Relaxed structures from a DFT study of Co substituting for Si at the coincidence interface of Si-terminated CoSi2(111) with N-terminated WC-type TaN(0001)

They can include metastable forms and reference structures, such as a clean host or a free molecule. Learned potentials proposed many of the starting structures, and made any amorphous part.

A periodic cell (Co36N48Si69Ta36, net moment 1.5 μB), relaxed in r2SCAN with the first 45 atoms held:
189
Lattice="9.3964 3.255 0 -7.5171 6.51 0 -0.7754 0.2275 25.0582" pbc="T T T"
Ta 1.243 6.477 20.294
Ta -1.62 7.061 20.345
Ta -4.402 7.584 20.32
Ta 0.317 9.251 20.282
Ta 0.34 1.654 20.4
Ta -2.516 2.176 20.389
Ta 5.021 3.206 20.403
Ta 2.19 3.766 20.399
Ta -0.641 4.386 20.411
Ta -3.502 4.877 20.402
Ta -6.312 5.417 20.385
Ta 4.037 5.917 20.4
N -1.221 1.073 21.616
N 5.325 4.849 21.649
N 1.466 8.096 21.562
N -2.223 3.815 21.657
N -5.101 4.271 21.656
N -0.349 6.086 21.668
N -5.903 7.038 21.727
N -1.121 8.677 21.718
N 3.455 2.626 21.77
N 0.604 3.313 21.799
N 2.375 5.402 21.755
N -3.159 6.54 21.75
Si 0.085 7.573 22.545
Si -4.241 7.507 22.83
Si 1.646 4.193 22.98
Si -0.588 0.895 23.198
Si -2.207 4.074 23.346
Si 5.314 4.475 23.313
Si 3.679 7.435 23.266
Co -2.213 6.383 23.612
Co -6.064 6.495 23.664
Co 6.92 2.899 23.793
Co 3.489 3.047 23.754
Co 1.75 6.306 23.801
Co -0.223 3.015 23.899
Co -4.011 3.235 24.411
Si -0.274 5.268 24.539
Si -4.089 5.486 24.519
Si 1.522 8.485 24.531
Si -2.158 1.924 24.7
Si 1.625 2.029 24.684
Si 3.479 5.184 24.723
Si -2.314 8.387 24.719
Si -5.217 6.041 0.992
Si -1.388 6.008 0.985
Si 2.341 6.02 1.034
Si 0.412 9.23 1.048
Si 0.469 2.754 1.108
Si 4.209 2.768 1.094
Si 6.069 5.895 1.453
Co -3.299 4.883 1.695
Co 0.452 4.936 1.781
Co 2.324 8.189 1.766
Co -1.402 1.608 1.901
Co 2.35 1.647 1.859
Co 4.162 4.893 1.938
Co -1.456 8.137 1.872
Si 0.485 0.557 2.643
Si -1.395 3.83 2.624
Si 2.288 3.813 2.638
Si -3.319 7.032 2.616
Si 0.458 7.088 2.597
Si 4.176 7.113 2.638
Si 6.079 3.76 2.707
Si -3.309 4.869 4.09
Si 0.45 4.878 4.113
Si 2.339 8.161 4.109
Si -1.441 1.588 4.197
Si 2.326 1.625 4.154
Si 4.188 4.884 4.215
Si -1.435 8.13 4.169
Co -1.425 3.763 4.913
Co 2.307 3.787 4.928
Co -3.328 7.032 4.896
Co 0.486 7.053 4.888
Co 4.204 7.077 4.941
Co 0.459 0.539 4.951
Co 6.053 3.785 4.998
Si -1.418 5.965 5.557
Si 0.463 2.684 5.726
Si 4.181 2.688 5.726
Si -5.2 5.973 5.744
Si 2.338 5.96 5.705
Si 6.077 5.961 5.712
Si 0.449 9.215 5.676
Si 0.444 0.502 7.249
Si -1.349 3.681 7.188
Si 2.342 3.771 7.185
Si 4.17 7.044 7.226
Si -3.333 7.076 7.171
Si 0.508 7.069 7.171
Si 5.997 3.743 7.276
Co -1.365 5.954 7.794
Co 0.397 9.21 7.968
Co 0.576 2.646 8.131
Co 4.087 2.646 8.122
Co -5.205 5.944 8.146
Co 2.365 5.917 8.063
Co 6.077 5.957 8.065
Si -3.21 4.913 8.304
Si 0.434 4.884 8.56
Si -1.47 8.068 8.728
Si -1.41 1.591 8.782
Si 4.217 4.833 8.829
Si 2.232 8.089 8.828
Co 2.382 3.634 9.897
Si -1.529 5.801 10.049
Si 0.339 9.225 10.185
Si 0.696 2.018 10.279
Si 6.029 5.74 10.307
Si 2.234 5.879 10.321
Si 4.257 2.485 10.433
Co -3.604 4.806 10.395
Si -5.541 6.028 10.418
Co 0.165 4.312 10.691
Co -1.414 1.534 11.121
Co -1.324 7.949 11.051
Co 1.866 7.899 11.198
Co 4.189 4.881 11.276
Si -1.868 3.804 11.591
Si -3.254 6.676 11.573
Si 4.106 7.16 11.626
Co 2.426 1.467 11.663
Si 0.172 6.334 11.682
Si 6.084 3.651 11.965
Si 2.025 3.834 12.234
Si -7.487 6.596 12.292
N -1.204 1.085 13.14
N 5.311 4.787 13.123
N -1.265 8.769 13.095
N 3.238 2.739 13.203
N -6.066 7.089 13.191
N 1.593 8.247 13.174
N 0.669 3.328 13.308
N -2.178 3.832 13.267
N -5.044 4.303 13.276
N 2.445 5.287 13.253
N -0.291 6.005 13.288
N -3.147 6.489 13.265
Ta -2.522 2.167 14.501
Ta 4.938 3.224 14.516
Ta -3.47 4.875 14.536
Ta 4.058 5.917 14.518
Ta 1.275 6.549 14.526
Ta -1.583 7.091 14.507
Ta -4.441 7.597 14.524
Ta 0.279 9.233 14.523
Ta 0.287 1.691 14.58
Ta -0.633 4.372 14.557
Ta -6.257 5.42 14.565
Ta 2.164 3.797 14.713
N -1.281 1.102 16.015
N -2.215 3.796 16.011
N -5.029 4.321 16.016
N 5.303 4.87 16.003
N -0.324 5.989 16.004
N -3.154 6.513 15.994
N -5.977 7.066 16.029
N 1.555 8.151 16.008
N -1.281 8.69 15.994
N 3.429 2.691 16.055
N 0.591 3.27 16.087
N 2.502 5.444 16.054
Ta 1.235 6.517 17.438
Ta -1.59 7.055 17.431
Ta 0.293 9.233 17.426
Ta 0.288 1.635 17.478
Ta -2.529 2.176 17.455
Ta 4.997 3.255 17.457
Ta 2.175 3.798 17.508
Ta -0.658 4.35 17.474
Ta -3.468 4.877 17.458
Ta -6.281 5.424 17.454
Ta 4.061 5.964 17.467
Ta -4.405 7.586 17.451
N 1.55 8.138 18.845
N -1.262 1.107 18.882
N 3.443 2.706 18.904
N 0.604 3.271 18.927
N -2.218 3.81 18.918
N -5.044 4.33 18.909
N 5.312 4.868 18.912
N 2.494 5.412 18.895
N -0.343 5.979 18.87
N -3.157 6.497 18.88
N -5.979 7.047 18.897
N -1.27 8.677 18.865

A periodic cell (Co36N48Si69Ta36, net moment 2.1 μB), relaxed in r2SCAN with the first 45 atoms held:
189
Lattice="9.3964 3.255 0 -7.5171 6.51 0 -0.7754 0.2275 25.0582" pbc="T T T"
Ta 1.243 6.477 20.294
Ta -1.62 7.061 20.345
Ta -4.402 7.584 20.32
Ta 0.317 9.251 20.282
Ta 0.34 1.654 20.4
Ta -2.516 2.176 20.389
Ta 5.021 3.206 20.403
Ta 2.19 3.766 20.399
Ta -0.641 4.386 20.411
Ta -3.502 4.877 20.402
Ta -6.312 5.417 20.385
Ta 4.037 5.917 20.4
N -1.221 1.073 21.616
N 5.325 4.849 21.649
N 1.466 8.096 21.562
N -2.223 3.815 21.657
N -5.101 4.271 21.656
N -0.349 6.086 21.668
N -5.903 7.038 21.727
N -1.121 8.677 21.718
N 3.455 2.626 21.77
N 0.604 3.313 21.799
N 2.375 5.402 21.755
N -3.159 6.54 21.75
Si 0.085 7.573 22.545
Si -4.241 7.507 22.83
Si 1.646 4.193 22.98
Si -0.588 0.895 23.198
Si -2.207 4.074 23.346
Si 5.314 4.475 23.313
Si 3.679 7.435 23.266
Co -2.213 6.383 23.612
Co -6.064 6.495 23.664
Co 6.92 2.899 23.793
Co 3.489 3.047 23.754
Co 1.75 6.306 23.801
Co -0.223 3.015 23.899
Co -4.011 3.235 24.411
Si -0.274 5.268 24.539
Si -4.089 5.486 24.519
Si 1.522 8.485 24.531
Si -2.158 1.924 24.7
Si 1.625 2.029 24.684
Si 3.479 5.184 24.723
Si -2.314 8.387 24.719
Si -1.381 6.012 0.988
Si 2.345 6.029 1.036
Si -5.209 6.051 0.995
Si 0.413 9.236 1.05
Si 0.474 2.759 1.112
Si 4.207 2.774 1.096
Si 6.075 5.904 1.455
Co -3.288 4.894 1.698
Co 0.461 4.94 1.788
Co 2.329 8.202 1.767
Co -1.396 1.614 1.908
Co 2.353 1.654 1.87
Co 4.164 4.899 1.941
Co -1.459 8.144 1.874
Si -1.388 3.836 2.635
Si -3.317 7.043 2.632
Si 0.461 7.099 2.585
Si 4.182 7.125 2.629
Si 0.489 0.568 2.665
Si 2.294 3.817 2.668
Si 6.082 3.767 2.71
Si -3.292 4.88 4.094
Si 0.457 4.888 4.126
Si 2.351 8.175 4.116
Si -1.426 1.6 4.208
Si 2.327 1.644 4.171
Si 4.188 4.889 4.223
Si -1.443 8.148 4.176
Co -1.413 3.768 4.93
Co -3.335 7.042 4.921
Co 0.485 7.074 4.859
Co 4.229 7.092 4.915
Co 0.473 0.553 4.985
Co 2.307 3.797 4.974
Co 6.061 3.803 4.997
Si -1.402 5.983 5.552
Si 2.346 5.99 5.687
Si 6.081 5.969 5.747
Si 0.451 9.229 5.684
Si 0.467 2.697 5.783
Si 4.189 2.712 5.752
Si -5.197 5.968 5.774
Si 0.515 7.1 7.147
Si -1.385 3.713 7.202
Si 4.186 7.038 7.194
Si -3.338 7.102 7.19
Si 0.461 0.53 7.28
Si 2.336 3.772 7.25
Si 6.046 3.796 7.286
Co -1.374 6.004 7.772
Co 2.369 5.956 8.005
Co 0.435 9.234 7.981
Co 4.167 2.687 8.125
Co 6.031 5.978 8.127
Co 0.487 2.679 8.217
Co -5.213 5.908 8.188
Si -3.169 4.956 8.35
Si 0.434 4.952 8.552
Si -1.457 1.602 8.832
Si -1.448 8.065 8.794
Si 2.224 8.063 8.847
Si 2.38 1.561 8.91
Si 4.145 4.823 8.913
Co -1.524 5.785 10.117
Si 0.342 9.215 10.193
Si 2.223 5.777 10.292
Si 4.199 2.616 10.428
Co -3.697 4.676 10.368
Si 6.007 5.696 10.372
Si -5.528 5.982 10.435
Si 0.57 2.182 10.472
Co 0.392 4.353 10.636
Co -1.366 8.101 11.107
Co -1.464 1.484 11.168
Co 1.874 7.887 11.198
Co 4.118 4.89 11.377
Si -1.824 3.91 11.536
Si -3.148 6.563 11.53
Co 2.478 1.442 11.566
Si 0.067 6.352 11.638
Si 4.046 7.138 11.648
Si 6.075 3.683 12.002
Si 1.963 3.808 12.213
Si -7.48 6.598 12.281
N -1.225 1.067 13.149
N 5.289 4.785 13.144
N -1.28 8.765 13.11
N 3.226 2.72 13.189
N -2.161 3.833 13.231
N 2.458 5.268 13.249
N -3.151 6.481 13.244
N -6.062 7.091 13.172
N 1.592 8.249 13.169
N -5.05 4.305 13.28
N -0.29 6.011 13.281
N 0.653 3.315 13.351
Ta -2.522 2.172 14.499
Ta 4.931 3.219 14.527
Ta -3.472 4.869 14.521
Ta 4.056 5.914 14.523
Ta 1.273 6.546 14.509
Ta -1.589 7.09 14.502
Ta -4.444 7.589 14.506
Ta 0.274 9.229 14.526
Ta 0.284 1.683 14.581
Ta -0.635 4.37 14.552
Ta -6.259 5.42 14.562
Ta 2.166 3.789 14.707
N -1.285 1.1 16.015
N -2.216 3.794 16.004
N -5.029 4.32 16.012
N 5.301 4.869 16.005
N -0.324 5.988 15.998
N -3.155 6.508 15.986
N -5.978 7.063 16.026
N 1.553 8.147 16.002
N -1.285 8.686 15.994
N 3.426 2.686 16.055
N 0.592 3.266 16.087
N 2.501 5.439 16.051
Ta 1.233 6.514 17.433
Ta -1.591 7.052 17.428
Ta -4.406 7.583 17.447
Ta 0.291 9.23 17.425
Ta 0.287 1.632 17.478
Ta -2.53 2.175 17.454
Ta 4.995 3.252 17.458
Ta 2.174 3.796 17.506
Ta -0.659 4.348 17.472
Ta -3.469 4.876 17.454
Ta -6.282 5.422 17.452
Ta 4.059 5.963 17.466
N 1.549 8.136 18.844
N -1.263 1.106 18.882
N 3.441 2.705 18.904
N 0.604 3.27 18.926
N -2.218 3.809 18.916
N -5.044 4.33 18.908
N 5.311 4.867 18.912
N 2.492 5.411 18.894
N -0.344 5.978 18.869
N -3.158 6.496 18.878
N -5.979 7.045 18.896
N -1.27 8.676 18.864

A periodic cell (Co36N48Si69Ta36, net moment 1.9 μB), relaxed in r2SCAN with the first 45 atoms held:
189
Lattice="9.3964 3.255 0 -7.5171 6.51 0 -0.7754 0.2275 25.0582" pbc="T T T"
Ta 1.243 6.477 20.294
Ta -1.62 7.061 20.345
Ta -4.402 7.584 20.32
Ta 0.317 9.251 20.282
Ta 0.34 1.654 20.4
Ta -2.516 2.176 20.389
Ta 5.021 3.206 20.403
Ta 2.19 3.766 20.399
Ta -0.641 4.386 20.411
Ta -3.502 4.877 20.402
Ta -6.312 5.417 20.385
Ta 4.037 5.917 20.4
N -1.221 1.073 21.616
N 5.325 4.849 21.649
N 1.466 8.096 21.562
N -2.223 3.815 21.657
N -5.101 4.271 21.656
N -0.349 6.086 21.668
N -5.903 7.038 21.727
N -1.121 8.677 21.718
N 3.455 2.626 21.77
N 0.604 3.313 21.799
N 2.375 5.402 21.755
N -3.159 6.54 21.75
Si 0.085 7.573 22.545
Si -4.241 7.507 22.83
Si 1.646 4.193 22.98
Si -0.588 0.895 23.198
Si -2.207 4.074 23.346
Si 5.314 4.475 23.313
Si 3.679 7.435 23.266
Co -2.213 6.383 23.612
Co -6.064 6.495 23.664
Co 6.92 2.899 23.793
Co 3.489 3.047 23.754
Co 1.75 6.306 23.801
Co -0.223 3.015 23.899
Co -4.011 3.235 24.411
Si -0.274 5.268 24.539
Si -4.089 5.486 24.519
Si 1.522 8.485 24.531
Si -2.158 1.924 24.7
Si 1.625 2.029 24.684
Si 3.479 5.184 24.723
Si -2.314 8.387 24.719
Si -1.393 6.017 0.993
Si 2.337 6.038 1.038
Si -5.218 6.059 0.998
Si 0.466 2.767 1.115
Si 4.202 2.78 1.101
Si 0.405 9.246 1.052
Si 6.055 5.917 1.46
Co -3.306 4.904 1.707
Co 0.45 4.947 1.792
Co 2.32 8.212 1.774
Co -1.411 1.629 1.906
Co 2.346 1.663 1.878
Co 4.148 4.906 1.945
Co -1.466 8.152 1.879
Si -1.405 3.85 2.645
Si -3.325 7.054 2.647
Si 0.452 7.104 2.59
Si 0.476 0.582 2.668
Si 2.278 3.826 2.68
Si 6.069 3.779 2.716
Si 4.165 7.13 2.654
Si -3.325 4.903 4.112
Si 0.432 4.909 4.133
Si 2.323 8.188 4.125
Si -1.446 1.637 4.211
Si 2.314 1.658 4.19
Si 4.17 4.907 4.231
Si -1.452 8.166 4.186
Co -1.448 3.81 4.938
Co -3.329 7.064 4.937
Co 0.461 7.087 4.867
Co 0.44 0.569 4.986
Co 2.284 3.823 4.985
Co 6.049 3.826 5.007
Co 4.187 7.102 4.956
Si -1.423 5.997 5.644
Si 2.312 5.99 5.735
Si 6.059 5.998 5.747
Si 0.428 9.249 5.71
Si 0.432 2.725 5.775
Si 4.164 2.741 5.758
Si -5.206 6.002 5.755
Si 0.481 7.099 7.103
Si -1.399 3.766 7.213
Si -3.314 7.145 7.209
Si 4.131 7.053 7.245
Si 0.43 0.555 7.282
Si 2.276 3.814 7.274
Si 6.04 3.828 7.285
Co -1.338 6.019 7.94
Co 0.408 9.198 8.033
Co 4.124 2.756 8.119
Co -5.162 6.006 8.11
Co 2.252 5.979 8.108
Co 6.021 6.001 8.113
Co 0.422 2.693 8.16
Si -3.218 4.962 8.347
Si -1.552 8.197 8.777
Si 2.347 8.181 8.775
Si -1.471 1.608 8.859
Si 0.414 4.802 8.857
Si 4.115 4.888 8.912
Si 2.289 1.656 8.979
Co 0.356 7.04 9.502
Si -1.59 5.942 10.202
Si 0.343 9.264 10.285
Si 4.184 2.701 10.426
Co -3.51 4.783 10.44
Si 6.009 5.776 10.365
Si 2.285 5.881 10.401
Si -5.452 6.057 10.389
Si 0.401 2.755 10.495
Co 2.126 8.072 11.033
Co -1.45 8.035 11.103
Co -1.486 1.553 11.187
Co 2.377 1.629 11.399
Co 4.141 4.907 11.365
Co 0.166 5.248 11.458
Si -1.741 3.841 11.621
Si -3.36 6.766 11.606
Si 4.164 7.202 11.631
Si 6.072 3.697 11.995
Si 2.047 3.794 12.212
Si -7.456 6.602 12.302
N 1.618 8.246 13.127
N -1.301 8.775 13.085
N -1.2 1.075 13.155
N 3.258 2.728 13.246
N 5.299 4.788 13.163
N -0.291 5.949 13.204
N -6.052 7.122 13.177
N -2.177 3.798 13.279
N -5.019 4.312 13.288
N 2.496 5.259 13.255
N -3.185 6.489 13.274
N 0.704 3.313 13.353
Ta 1.26 6.56 14.412
Ta -2.522 2.154 14.514
Ta 4.939 3.214 14.533
Ta -0.632 4.369 14.539
Ta -3.455 4.869 14.543
Ta 4.06 5.923 14.526
Ta -1.563 7.064 14.454
Ta -4.435 7.592 14.526
Ta 0.283 9.218 14.502
Ta 0.29 1.683 14.586
Ta -6.25 5.429 14.552
Ta 2.177 3.797 14.716
N -1.28 1.093 16.013
N -2.208 3.792 16.016
N -5.026 4.322 16.011
N 5.305 4.867 16.011
N 2.503 5.445 16.046
N -0.321 5.982 15.975
N -3.147 6.507 15.992
N -5.977 7.063 16.029
N 1.553 8.141 15.98
N -1.273 8.675 15.98
N 3.433 2.688 16.064
N 0.598 3.267 16.088
Ta -6.282 5.42 17.446
Ta 1.235 6.514 17.414
Ta -1.585 7.05 17.417
Ta -4.402 7.581 17.45
Ta 0.295 9.224 17.415
Ta 0.29 1.631 17.478
Ta -2.526 2.172 17.457
Ta 5.001 3.25 17.458
Ta 2.178 3.798 17.508
Ta -0.654 4.347 17.469
Ta -3.466 4.875 17.458
Ta 4.06 5.963 17.465
N 1.55 8.133 18.838
N -1.261 1.103 18.881
N 3.444 2.704 18.905
N 0.606 3.269 18.926
N -2.215 3.808 18.917
N -5.044 4.329 18.909
N 5.312 4.866 18.912
N 2.493 5.414 18.891
N -0.34 5.979 18.863
N -3.154 6.495 18.878
N -5.978 7.043 18.896
N -1.267 8.673 18.861

A periodic cell (Co36N48Si69Ta36, net moment 1.8 μB), relaxed in r2SCAN with the first 45 atoms held:
189
Lattice="9.3964 3.255 0 -7.5171 6.51 0 -0.7754 0.2275 25.0582" pbc="T T T"
Ta 1.243 6.477 20.294
Ta -1.62 7.061 20.345
Ta -4.402 7.584 20.32
Ta 0.317 9.251 20.282
Ta 0.34 1.654 20.4
Ta -2.516 2.176 20.389
Ta 5.021 3.206 20.403
Ta 2.19 3.766 20.399
Ta -0.641 4.386 20.411
Ta -3.502 4.877 20.402
Ta -6.312 5.417 20.385
Ta 4.037 5.917 20.4
N -1.221 1.073 21.616
N 5.325 4.849 21.649
N 1.466 8.096 21.562
N -2.223 3.815 21.657
N -5.101 4.271 21.656
N -0.349 6.086 21.668
N -5.903 7.038 21.727
N -1.121 8.677 21.718
N 3.455 2.626 21.77
N 0.604 3.313 21.799
N 2.375 5.402 21.755
N -3.159 6.54 21.75
Si 0.085 7.573 22.545
Si -4.241 7.507 22.83
Si 1.646 4.193 22.98
Si -0.588 0.895 23.198
Si -2.207 4.074 23.346
Si 5.314 4.475 23.313
Si 3.679 7.435 23.266
Co -2.213 6.383 23.612
Co -6.064 6.495 23.664
Co 6.92 2.899 23.793
Co 3.489 3.047 23.754
Co 1.75 6.306 23.801
Co -0.223 3.015 23.899
Co -4.011 3.235 24.411
Si -0.274 5.268 24.539
Si -4.089 5.486 24.519
Si 1.522 8.485 24.531
Si -2.158 1.924 24.7
Si 1.625 2.029 24.684
Si 3.479 5.184 24.723
Si -2.314 8.387 24.719
Si -5.218 6.043 0.994
Si -1.388 6.005 0.992
Si 2.339 6.019 1.037
Si 0.468 2.748 1.112
Si 4.206 2.765 1.097
Si 0.409 9.225 1.052
Si 6.067 5.895 1.456
Co -3.303 4.888 1.704
Co 0.453 4.93 1.789
Co 2.324 8.188 1.771
Co -1.404 1.603 1.908
Co 2.348 1.644 1.871
Co 4.159 4.89 1.942
Co -1.462 8.133 1.881
Si -1.401 3.828 2.629
Si -3.323 7.033 2.646
Si 0.455 7.083 2.604
Si 4.171 7.107 2.648
Si 0.481 0.553 2.659
Si 2.287 3.806 2.663
Si 6.075 3.756 2.721
Si -3.323 4.867 4.106
Si 0.449 4.867 4.126
Si 2.333 8.147 4.12
Si -1.446 1.577 4.209
Si 2.316 1.616 4.17
Si 4.178 4.865 4.222
Si -1.444 8.125 4.184
Co -1.437 3.755 4.915
Co -3.343 7.035 4.941
Co 0.481 7.044 4.895
Co 4.197 7.054 4.949
Co 0.453 0.522 4.975
Co 2.306 3.768 4.961
Co 6.045 3.779 5.017
Si -1.418 5.954 5.559
Si 0.442 2.675 5.743
Si 2.326 5.946 5.725
Si 6.067 5.95 5.749
Si 0.436 9.203 5.697
Si 4.18 2.695 5.783
Si -5.211 5.943 5.762
Si -1.4 3.7 7.188
Si 2.302 3.74 7.207
Si 4.142 6.963 7.242
Si -3.381 7.097 7.215
Si 0.493 7.053 7.184
Si 0.443 0.501 7.271
Si 6.029 3.773 7.301
Co -1.417 5.991 7.795
Co 0.428 9.195 7.993
Co 0.478 2.658 8.133
Co 2.319 5.847 8.091
Co -5.233 5.861 8.145
Co 6.057 5.956 8.132
Co 4.116 2.688 8.183
Si -3.228 4.914 8.305
Si 0.349 4.888 8.598
Si -1.468 8.091 8.708
Si -1.447 1.554 8.848
Si 2.223 8.047 8.84
Si 2.325 1.511 8.886
Si 4.205 4.819 8.936
Co 2.279 3.775 9.806
Si -1.607 5.878 10.071
Si 0.249 9.123 10.242
Si 0.397 2.395 10.436
Co -3.585 4.694 10.387
Si 6.004 5.686 10.376
Si -5.507 5.998 10.407
Si 2.143 5.964 10.372
Co 0.189 4.665 10.765
Co -1.671 8.071 10.987
Co -1.489 1.437 11.196
Co 2.557 1.651 11.228
Co 1.982 8.005 11.186
Co 4.087 4.946 11.407
Si -1.804 3.796 11.568
Si -3.36 6.614 11.591
Si 0.05 6.753 11.66
Si 4.127 7.165 11.653
Si 6.051 3.657 11.992
Si 2.056 3.773 12.214
Si -7.427 6.665 12.275
N 5.296 4.783 13.144
N -1.318 8.761 13.093
N -1.207 1.075 13.163
N 3.272 2.735 13.198
N -2.163 3.829 13.247
N 2.479 5.282 13.213
N -0.277 6.074 13.22
N -6.054 7.086 13.225
N 1.603 8.271 13.153
N 0.685 3.325 13.288
N -5.032 4.315 13.295
N -3.181 6.477 13.279
Ta -2.516 2.171 14.502
Ta 4.935 3.228 14.535
Ta -0.62 4.39 14.524
Ta -3.456 4.868 14.543
Ta 4.063 5.922 14.52
Ta 1.282 6.542 14.499
Ta -1.593 7.087 14.497
Ta -4.441 7.605 14.51
Ta 0.277 9.23 14.511
Ta 0.292 1.697 14.579
Ta -6.257 5.429 14.568
Ta 2.172 3.805 14.695
N -1.28 1.103 16.009
N -2.202 3.798 16.004
N -5.025 4.323 16.018
N 5.307 4.875 16.009
N 2.504 5.447 16.047
N -0.32 5.993 15.989
N -3.154 6.512 15.996
N -5.978 7.07 16.029
N 1.553 8.151 15.997
N -1.279 8.686 15.994
N 3.428 2.695 16.056
N 0.594 3.279 16.075
Ta 1.235 6.519 17.429
Ta -1.588 7.055 17.426
Ta -4.405 7.587 17.447
Ta 0.294 9.233 17.422
Ta 0.289 1.638 17.474
Ta -2.525 2.179 17.454
Ta 4.997 3.256 17.459
Ta 2.176 3.801 17.502
Ta -0.654 4.352 17.465
Ta -3.465 4.878 17.458
Ta -6.28 5.426 17.452
Ta 4.062 5.966 17.467
N 1.55 8.138 18.843
N -1.261 1.108 18.881
N 3.442 2.707 18.903
N 0.605 3.272 18.923
N -2.214 3.811 18.916
N -5.044 4.332 18.909
N 5.313 4.869 18.912
N 2.494 5.413 18.892
N -0.342 5.979 18.866
N -3.156 6.498 18.879
N -5.979 7.048 18.895
N -1.268 8.677 18.863

A periodic cell (Co36N48Si69Ta36, net moment 1.5 μB), relaxed in r2SCAN with the first 45 atoms held:
189
Lattice="9.3964 3.255 0 -7.5171 6.51 0 -0.7754 0.2275 25.0582" pbc="T T T"
Ta 1.243 6.477 20.294
Ta -1.62 7.061 20.345
Ta -4.402 7.584 20.32
Ta 0.317 9.251 20.282
Ta 0.34 1.654 20.4
Ta -2.516 2.176 20.389
Ta 5.021 3.206 20.403
Ta 2.19 3.766 20.399
Ta -0.641 4.386 20.411
Ta -3.502 4.877 20.402
Ta -6.312 5.417 20.385
Ta 4.037 5.917 20.4
N -1.221 1.073 21.616
N 5.325 4.849 21.649
N 1.466 8.096 21.562
N -2.223 3.815 21.657
N -5.101 4.271 21.656
N -0.349 6.086 21.668
N -5.903 7.038 21.727
N -1.121 8.677 21.718
N 3.455 2.626 21.77
N 0.604 3.313 21.799
N 2.375 5.402 21.755
N -3.159 6.54 21.75
Si 0.085 7.573 22.545
Si -4.241 7.507 22.83
Si 1.646 4.193 22.98
Si -0.588 0.895 23.198
Si -2.207 4.074 23.346
Si 5.314 4.475 23.313
Si 3.679 7.435 23.266
Co -2.213 6.383 23.612
Co -6.064 6.495 23.664
Co 6.92 2.899 23.793
Co 3.489 3.047 23.754
Co 1.75 6.306 23.801
Co -0.223 3.015 23.899
Co -4.011 3.235 24.411
Si -0.274 5.268 24.539
Si -4.089 5.486 24.519
Si 1.522 8.485 24.531
Si -2.158 1.924 24.7
Si 1.625 2.029 24.684
Si 3.479 5.184 24.723
Si -2.314 8.387 24.719
Si -1.381 6.045 0.989
Si -5.209 6.087 0.996
Si 2.346 6.072 1.033
Si 0.412 9.274 1.049
Si 0.476 2.804 1.107
Si 4.209 2.81 1.095
Si 6.074 5.964 1.463
Co -3.289 4.947 1.709
Co 0.465 4.986 1.788
Co 2.324 8.248 1.77
Co -1.399 1.665 1.897
Co 2.353 1.7 1.869
Co 4.168 4.948 1.934
Co -1.456 8.186 1.874
Si -1.386 3.892 2.635
Si -3.315 7.103 2.637
Si 0.462 7.146 2.595
Si 4.179 7.18 2.635
Si 0.487 0.625 2.662
Si 6.085 3.821 2.698
Si 2.296 3.872 2.663
Si -3.294 4.974 4.095
Si 0.463 4.98 4.123
Si 2.346 8.268 4.118
Si -1.415 1.702 4.196
Si 2.331 1.735 4.169
Si 4.195 4.997 4.217
Si -1.435 8.24 4.178
Co -1.417 3.87 4.923
Co -3.329 7.143 4.93
Co 0.486 7.17 4.876
Co 4.224 7.204 4.921
Co 0.476 0.657 4.983
Co 2.317 3.893 4.967
Co 6.076 3.912 4.978
Si -1.4 6.073 5.555
Si -3.32 2.828 5.733
Si 4.21 2.823 5.728
Si 2.348 6.091 5.682
Si 0.456 9.338 5.689
Si 0.466 2.811 5.77
Si -5.194 6.088 5.781
Si -1.402 3.854 7.192
Si 2.361 3.907 7.238
Si -3.329 7.243 7.193
Si 0.523 7.245 7.167
Si 4.173 7.2 7.194
Si 0.476 0.68 7.278
Si 6.089 3.945 7.257
Co -1.381 6.152 7.795
Co 2.377 6.1 8
Co 0.47 9.383 7.998
Co 4.23 2.848 8.09
Co -3.385 2.87 8.11
Co 0.479 2.839 8.197
Co -5.206 6.087 8.221
Si -3.208 5.077 8.343
Si 0.464 5.082 8.481
Si -1.48 1.767 8.798
Si -1.38 8.257 8.76
Si 2.429 1.774 8.863
Si 4.142 4.973 8.899
Si 2.257 8.201 8.88
Si -1.569 6.018 10.046
Si 0.472 9.377 10.238
Si 2.162 5.915 10.269
Si 0.668 2.344 10.441
Si 4.354 2.826 10.365
Co -3.634 4.943 10.434
Si 5.906 5.864 10.386
Si -5.452 6.3 10.465
Co 0.126 4.511 10.565
Co -1.485 1.739 11.07
Co -1.306 8.162 11.103
Co 1.804 7.912 11.315
Co 3.998 5.004 11.436
Co 2.696 1.946 11.586
Si -1.9 3.952 11.594
Si -3.216 6.839 11.63
Si 4.045 7.293 11.618
Si 0.121 6.438 11.725
Co 0.459 0.547 11.829
Si 1.647 3.985 12.12
Si 6.455 3.744 12.237
N -1.367 1.067 13.093
N 5.295 4.745 13.115
N -1.267 8.71 13.128
N 2.444 5.223 13.18
N 1.555 8.088 13.23
N 3.349 2.659 13.3
N -2.187 3.835 13.279
N -5.029 4.291 13.278
N -0.321 5.971 13.311
N -3.112 6.465 13.294
N -6.003 7.075 13.315
N 0.626 3.29 13.372
Ta 0.248 1.623 14.53
Ta -2.545 2.17 14.525
Ta 4.948 3.202 14.539
Ta -6.292 5.399 14.511
Ta 4.059 5.885 14.5
Ta 1.264 6.488 14.529
Ta -1.575 7.066 14.548
Ta -4.421 7.561 14.526
Ta 0.307 9.193 14.5
Ta -0.645 4.341 14.588
Ta -3.477 4.854 14.551
Ta 2.18 3.747 14.671
N -1.288 1.081 16.008
N -2.221 3.783 16.026
N -5.044 4.303 16.005
N 5.297 4.858 16.014
N 2.507 5.405 16.039
N -0.327 5.962 16.025
N -3.155 6.489 16.019
N -5.99 7.044 16.022
N 1.553 8.12 15.994
N -1.271 8.67 16.012
N 3.428 2.673 16.06
N 0.592 3.238 16.074
Ta -6.287 5.408 17.443
Ta 1.237 6.496 17.436
Ta -1.59 7.04 17.443
Ta 0.294 9.216 17.422
Ta 0.286 1.618 17.468
Ta -2.531 2.163 17.46
Ta 4.996 3.241 17.463
Ta 2.173 3.779 17.497
Ta -0.657 4.331 17.482
Ta -3.475 4.863 17.464
Ta 4.056 5.949 17.461
Ta -4.411 7.571 17.453
N 1.55 8.128 18.843
N -1.262 1.099 18.881
N 3.441 2.699 18.905
N 0.606 3.26 18.925
N -2.22 3.803 18.921
N -5.048 4.322 18.908
N 5.31 4.861 18.914
N 2.492 5.401 18.892
N -0.342 5.969 18.875
N -3.159 6.489 18.884
N -5.982 7.037 18.894
N -1.267 8.671 18.868
